Relaxed structures: I41md NbAs(001) on P63/mmc Co(10-10)

5 cells of NbAs(001) on 6 of Co(10-10), with [1-10] along [1-210]; the film is strained by +1.0% and −1.7% in the plane and +0.5% along its normal. The learned potential PET-MAD placed the film on the substrate, for up to three pairs of terminations. DFT then relaxed up to 6 Å on each side of the interface, with the rest of the substrate held and the rest of the film rigid, and the same atoms of each slab alone.

The interface (20 As, 72 Co and 20 Nb atoms), relaxed in r2SCAN+rVV10:
112
Lattice="-4.9325 0 0 -2.4663 -12.008 0 0 0 36" pbc="T T F"
Co -6.166 -9.006 6.519
Co -3.699 -9.006 6.519
Co -3.699 -5.003 6.519
Co -1.233 -5.003 6.519
Co -3.699 -1.001 6.519
Co -1.233 -1.001 6.519
Co -4.933 -11.007 7.231
Co -2.466 -11.007 7.231
Co -4.933 -7.005 7.231
Co -2.466 -7.005 7.231
Co -4.932 -3.002 7.231
Co -2.466 -3.002 7.231
Co -4.932 -9.006 8.655
Co -2.466 -9.006 8.655
Co -4.933 -5.003 8.655
Co -2.466 -5.003 8.655
Co -4.933 -1.001 8.655
Co -2.466 -1.001 8.655
Co -6.166 -11.007 9.367
Co -3.699 -11.007 9.367
Co -6.166 -7.005 9.367
Co -3.699 -7.005 9.367
Co -3.699 -3.002 9.367
Co -1.233 -3.002 9.367
Co -6.166 -9.006 10.791
Co -3.699 -9.006 10.791
Co -3.699 -5.003 10.791
Co -1.233 -5.003 10.791
Co -3.699 -1.001 10.791
Co -1.233 -1.001 10.791
Co -4.933 -11.007 11.503
Co -2.466 -11.007 11.503
Co -4.933 -7.005 11.503
Co -2.466 -7.005 11.503
Co -4.932 -3.002 11.503
Co -2.466 -3.002 11.503
Co -4.934 -9.006 12.927
Co -2.467 -9.001 12.935
Co -4.934 -5.003 12.922
Co -2.467 -5.003 12.934
Co -4.933 -1.001 12.927
Co -2.467 -1.006 12.935
Co -6.167 -11.008 13.62
Co -3.7 -11.008 13.62
Co -6.16 -7.002 13.633
Co -3.708 -7.001 13.633
Co -3.707 -3.005 13.633
Co -1.226 -3.006 13.633
Co -6.155 -9 15.081
Co -3.715 -8.998 15.078
Co -3.723 -5.005 15.071
Co -1.213 -5.002 15.071
Co -3.713 -1.007 15.08
Co -1.22 -1.01 15.077
Co -4.93 -11.002 15.692
Co -2.471 -11.014 15.694
Co -2.47 -6.997 15.692
Co -2.466 -3.01 15.693
Co -4.938 -6.996 15.795
Co -4.93 -3.011 15.796
Co -2.47 -8.979 17.147
Co -2.469 -5.002 17.121
Co -2.466 -1.027 17.143
Co -4.928 -9.008 17.305
Co -4.934 -5.003 17.337
Co -4.939 -0.997 17.309
Co -6.165 -11.007 17.744
Co -3.702 -11.009 17.786
Co -6.234 -7.019 17.838
Co -3.644 -7.005 17.84
Co -3.635 -2.986 17.841
Co -1.294 -3.002 17.839
Nb -2.473 -9.717 19.685
Nb -2.472 -5.011 19.672
Nb -2.473 -0.31 19.681
Nb -4.926 -7.416 19.896
Nb -4.95 -2.609 19.899
As -4.946 -9.867 20.657
As -2.461 -7.37 20.74
As -4.938 -5.013 20.748
As -2.483 -2.654 20.742
As -4.931 -0.16 20.658
Nb -3.706 -11.017 22.664
Nb -6.158 -8.619 22.69
Nb -3.704 -6.215 22.718
Nb -1.241 -3.811 22.719
Nb -3.719 -1.407 22.69
As -6.172 -11.017 23.656
As -3.698 -8.626 23.66
As -6.17 -6.221 23.675
As -3.707 -3.805 23.675
As -1.247 -1.4 23.661
Nb -4.939 -9.816 25.627
Nb -2.473 -7.415 25.627
Nb -4.939 -5.013 25.627
Nb -2.473 -2.611 25.627
Nb -4.939 -0.21 25.627
As -2.473 -9.818 26.609
As -4.939 -7.416 26.609
As -2.473 -5.015 26.609
As -4.939 -2.613 26.609
As -2.472 -0.211 26.609
Nb -6.172 -11.019 28.607
Nb -3.706 -8.617 28.607
Nb -6.172 -6.216 28.607
Nb -3.706 -3.814 28.607
Nb -1.239 -1.413 28.607
As -3.707 -11.02 29.542
As -6.173 -8.618 29.542
As -3.707 -6.217 29.542
As -1.241 -3.815 29.542
As -3.707 -1.414 29.542

The strained slab of I41md NbAs(001) alone (20 As and 20 Nb atoms), relaxed in r2SCAN+rVV10:
40
Lattice="-4.9325 0 0 -2.4663 -12.008 0 0 0 23.04" pbc="T T F"
Nb -2.525 -9.792 6.648
Nb -2.485 -5.008 6.632
Nb -2.426 -0.226 6.64
Nb -4.889 -7.433 6.659
Nb -4.959 -2.603 6.67
As -4.979 -9.834 7.457
As -2.433 -7.4 7.46
As -4.948 -5.019 7.451
As -2.488 -2.617 7.459
As -4.902 -0.192 7.452
Nb -3.704 -11.016 9.433
Nb -6.17 -8.615 9.446
Nb -3.701 -6.214 9.435
Nb -1.239 -3.811 9.437
Nb -3.703 -1.41 9.441
As -6.17 -11.017 10.421
As -3.704 -8.615 10.417
As -6.167 -6.212 10.42
As -3.706 -3.813 10.418
As -1.236 -1.409 10.416
Nb -4.936 -9.815 12.378
Nb -2.47 -7.414 12.378
Nb -4.936 -5.012 12.378
Nb -2.47 -2.611 12.378
Nb -4.936 -0.209 12.378
As -2.47 -9.817 13.36
As -4.936 -7.416 13.36
As -2.47 -5.014 13.36
As -4.936 -2.612 13.36
As -2.47 -0.211 13.36
Nb -6.169 -11.018 15.358
Nb -3.703 -8.617 15.358
Nb -6.169 -6.215 15.358
Nb -3.703 -3.814 15.358
Nb -1.237 -1.412 15.358
As -3.705 -11.019 16.293
As -6.171 -8.618 16.293
As -3.705 -6.216 16.293
As -1.239 -3.814 16.293
As -3.705 -1.413 16.293
